Relaxed point defects in GaS (P63/mmc)

Each is one defect in a periodic cell, named by the atoms that it adds and removes. Nearby atoms may have rearranged, and its site needn't be the most stable one. Unless it was free, the lattice is the bulk crystal's, which may come from another functional.

One interstitial Pd atom (Ga28PdS28, charge +2), relaxed in r2SCAN+rVV10:
57
Lattice="7.162 6.2024 0 -1.7905 9.3037 0 0 0 15.5072" pbc="T T T"
S -0.052 2.084 1.393
S 1.759 5.216 1.487
S 5.293 5.169 1.505
S -0.033 8.256 1.498
S 3.494 8.293 1.498
S 1.769 11.37 1.472
S 5.32 11.416 1.494
Ga 1.824 3.161 2.455
Ga 5.242 9.362 2.472
Ga 5.317 15.438 2.467
Ga -0.046 6.193 2.592
Ga 3.533 6.245 2.591
Ga 1.707 9.333 2.594
Ga 3.519 12.412 2.592
Pd -0.025 2.095 3.832
Ga -0.043 6.191 5.024
Ga 3.536 6.248 5.023
Ga 1.703 9.334 5.022
Ga 3.52 12.412 5.025
Ga 1.822 3.161 5.185
Ga 5.242 9.362 5.164
Ga 5.315 15.439 5.166
S 1.762 5.223 6.132
S 5.29 5.166 6.116
S -0.032 8.25 6.123
S 3.486 8.294 6.124
S 5.32 11.42 6.128
S -0.05 2.081 6.248
S 1.776 11.369 6.153
S 0.115 4.083 9.403
S 3.695 4.081 9.404
S 1.903 7.184 9.405
S 5.484 7.181 9.397
S 0.116 10.285 9.402
S 3.696 10.283 9.395
S 5.485 13.388 9.399
Ga 1.913 3.048 10.472
Ga 3.7 6.149 10.471
Ga 0.117 6.152 10.472
Ga 5.49 9.249 10.468
Ga -1.67 9.251 10.47
Ga 1.914 9.251 10.471
Ga 3.704 12.349 10.469
Ga 1.91 3.052 12.91
Ga 3.696 6.15 12.91
Ga 0.116 6.158 12.911
Ga -1.672 9.254 12.906
Ga 1.913 9.257 12.91
Ga 5.483 9.254 12.903
Ga 3.704 12.351 12.905
S 0.109 4.081 13.979
S 3.699 4.084 13.98
S 1.903 7.186 13.983
S 5.487 7.19 13.981
S 0.11 10.288 13.981
S 3.694 10.288 13.982
S 5.482 13.389 13.982

One interstitial Pd atom (Ga28PdS28, charge +4), relaxed in r2SCAN+rVV10:
57
Lattice="7.162 6.2024 0 -1.7905 9.3037 0 0 0 15.5072" pbc="T T T"
S 1.825 11.378 1.438
S 1.795 5.151 1.481
S 3.553 8.261 1.479
S 5.394 11.334 1.457
S 0.019 1.921 1.583
S 5.503 5.232 1.589
S -0.082 8.315 1.605
Ga 5.341 9.276 2.546
Ga 1.865 3.093 2.56
Ga -0.006 6.148 2.563
Ga 3.559 6.217 2.552
Ga 1.804 9.354 2.567
Ga 3.618 12.348 2.551
Ga -1.77 9.289 2.945
Ga 1.793 3.063 5.029
Ga -0.001 6.225 5.029
Ga 3.617 6.179 5.032
Ga 1.776 9.304 5.035
Ga 5.409 9.283 5.021
Ga 3.582 12.42 5.025
Ga -1.782 9.299 5.331
S 1.802 5.157 6.013
S 3.6 8.266 6.019
S 5.378 11.361 6.033
S 1.81 11.367 6.075
S 0.016 2.128 6.183
S 5.332 5.124 6.185
S 0.067 8.233 6.182
S 5.308 7.275 9.318
S 0.044 10.382 9.316
S 5.358 13.378 9.319
S 3.565 4.14 9.425
S -0.003 4.145 9.469
S 1.776 7.24 9.482
S 3.573 10.349 9.49
Ga 7.157 6.207 10.168
Ga 1.794 3.086 10.477
Ga -0.034 6.224 10.48
Ga 3.601 6.203 10.465
Ga 1.757 9.326 10.47
Ga 5.376 9.282 10.473
Ga 3.582 12.443 10.473
Ga 7.146 6.217 12.553
Ga 3.571 6.152 12.931
Ga 1.817 9.289 12.949
Ga 5.381 9.359 12.939
Ga 3.511 12.413 12.941
Ga 1.756 3.158 12.95
Ga 0.035 6.231 12.955
S 5.458 7.19 13.894
S -0.128 10.274 13.91
S 5.356 13.585 13.916
S -0.019 4.172 14.044
S 1.823 7.245 14.021
S 3.58 10.355 14.02
S 3.551 4.129 14.061
Pd -1.788 9.303 15.502

One interstitial Pd atom (Ga28PdS28), relaxed in r2SCAN+rVV10:
57
Lattice="7.162 6.2024 0 -1.7905 9.3037 0 0 0 15.5072" pbc="T T T"
S 1.777 11.37 1.407
S 1.788 5.206 1.534
S 3.585 8.25 1.547
S -0.037 2.063 1.55
S 5.369 5.2 1.551
S -0.051 8.251 1.551
S 5.387 11.345 1.554
Ga 1.686 3.163 2.598
Ga -0.009 6.193 2.649
Ga 1.765 9.202 2.6
Ga 3.649 12.447 2.593
Ga 3.569 6.194 2.651
Ga 7.149 6.214 2.655
Ga 5.339 9.294 2.654
Pd 1.771 11.373 3.873
Ga 1.686 3.163 5.147
Ga -0.011 6.193 5.093
Ga 3.571 6.195 5.094
Ga 7.152 6.209 5.094
Ga 1.764 9.201 5.148
Ga 5.337 9.294 5.093
Ga 3.648 12.447 5.153
S -0.037 2.06 6.191
S 1.787 5.208 6.208
S 5.369 5.199 6.196
S -0.047 8.248 6.2
S 3.584 8.249 6.201
S 5.388 11.345 6.192
S 1.775 11.372 6.339
S 0.006 4.133 9.341
S 3.586 4.134 9.343
S 1.793 7.239 9.339
S 5.375 7.233 9.339
S 0.002 10.335 9.341
S 3.588 10.336 9.338
S 5.375 13.435 9.338
Ga 1.8 3.099 10.411
Ga 0.009 6.202 10.41
Ga 3.587 6.205 10.409
Ga -1.784 9.3 10.41
Ga 1.801 9.308 10.41
Ga 5.381 9.299 10.41
Ga 3.592 12.402 10.411
Ga 1.799 3.099 12.845
Ga 0.009 6.201 12.846
Ga 3.587 6.205 12.844
Ga -1.784 9.3 12.844
Ga 1.801 9.308 12.845
Ga 5.382 9.299 12.845
Ga 3.592 12.403 12.845
S 0.005 4.133 13.915
S 3.585 4.135 13.912
S 1.794 7.239 13.914
S 5.375 7.233 13.915
S 0.002 10.335 13.914
S 3.589 10.336 13.917
S 5.376 13.436 13.916

One interstitial Pd atom (Ga28PdS28, charge +1, atomic moments summing to 0.7 μB), relaxed in r2SCAN+rVV10:
57
Lattice="7.162 6.2024 0 -1.7905 9.3037 0 0 0 15.5072" pbc="T T T"
S -0.028 2.078 1.412
S 1.789 11.362 1.543
S 1.776 5.213 1.551
S 5.309 5.161 1.558
S -0.016 8.253 1.556
S 3.515 8.284 1.559
S 5.342 11.416 1.55
Ga 1.834 3.153 2.542
Ga 5.267 9.358 2.549
Ga 5.33 15.437 2.55
Ga -0.027 6.194 2.657
Ga 3.554 6.233 2.657
Ga 1.729 9.319 2.658
Ga 3.543 12.408 2.656
Pd -0.023 2.086 3.873
Ga -0.029 6.195 5.093
Ga 3.552 6.234 5.093
Ga 1.731 9.319 5.091
Ga 3.544 12.408 5.094
Ga 1.833 3.153 5.206
Ga 5.267 9.359 5.198
Ga 5.331 15.438 5.197
S 1.775 5.213 6.198
S 5.309 5.162 6.189
S -0.015 8.254 6.192
S 3.516 8.285 6.192
S 1.79 11.363 6.205
S 5.342 11.414 6.201
S -0.029 2.079 6.335
S 0.094 4.091 9.337
S 3.675 4.088 9.332
S 1.886 7.19 9.337
S 5.466 7.192 9.336
S 0.094 10.293 9.336
S 3.675 10.29 9.334
S 5.463 13.394 9.337
Ga 1.892 3.058 10.408
Ga 0.099 6.161 10.409
Ga 3.681 6.153 10.408
Ga -1.69 9.258 10.41
Ga 1.891 9.258 10.409
Ga 5.47 9.259 10.41
Ga 3.679 12.356 10.408
Ga 1.892 3.059 12.844
Ga 0.1 6.161 12.844
Ga 3.682 6.152 12.845
Ga -1.69 9.259 12.844
Ga 1.89 9.258 12.845
Ga 5.47 9.26 12.845
Ga 3.679 12.356 12.845
S 0.094 4.092 13.917
S 3.675 4.088 13.92
S 1.887 7.19 13.916
S 5.466 7.192 13.917
S 0.094 10.294 13.917
S 3.675 10.29 13.92
S 5.464 13.394 13.915

One interstitial Pd atom (Ga28PdS28, charge +3, atomic moments summing to 0.9 μB), relaxed in r2SCAN+rVV10:
57
Lattice="7.162 6.2024 0 -1.7905 9.3037 0 0 0 15.5072" pbc="T T T"
S 1.727 5.193 1.523
S 3.491 8.299 1.529
S 1.755 11.421 1.481
S 5.313 11.379 1.487
S -0.048 2 1.61
S 5.391 5.251 1.627
S -0.164 8.36 1.628
Ga 1.784 3.129 2.61
Ga -0.087 6.178 2.592
Ga 3.483 6.252 2.61
Ga 5.281 9.329 2.589
Ga 1.737 9.398 2.599
Ga 3.544 12.397 2.607
Ga 7.072 6.249 2.933
Ga 1.735 3.101 5.063
Ga -0.065 6.247 5.052
Ga 3.546 6.21 5.073
Ga 1.714 9.339 5.064
Ga 5.346 9.32 5.05
Ga 3.527 12.436 5.06
Ga 7.102 6.23 5.323
S 1.734 5.192 6.067
S 3.537 8.302 6.059
S 1.748 11.396 6.119
S 5.324 11.39 6.089
S -0.045 2.148 6.207
S 5.277 5.156 6.209
S -0.004 8.266 6.19
S 5.38 7.239 9.311
S 0.099 10.349 9.293
S 5.42 13.358 9.293
S 0.052 4.116 9.411
S 3.627 4.11 9.382
S 1.839 7.204 9.442
S 3.641 10.315 9.433
Ga -1.726 9.276 10.179
Ga 1.849 3.07 10.44
Ga 0.029 6.186 10.45
Ga 3.662 6.167 10.438
Ga 1.83 9.295 10.428
Ga 5.44 9.26 10.446
Ga 3.64 12.406 10.437
Ga -1.696 9.257 12.567
Ga 1.832 3.111 12.894
Ga 3.638 6.109 12.904
Ga 0.093 6.177 12.91
Ga 1.892 9.255 12.892
Ga 5.462 9.328 12.907
Ga 3.59 12.376 12.891
S 5.54 7.146 13.872
S -0.016 10.256 13.873
S 5.423 13.506 13.89
S 0.062 4.127 14.014
S 3.621 4.085 14.021
S 1.882 7.207 13.973
S 3.649 10.313 13.978
Pd -1.788 9.303 15.503
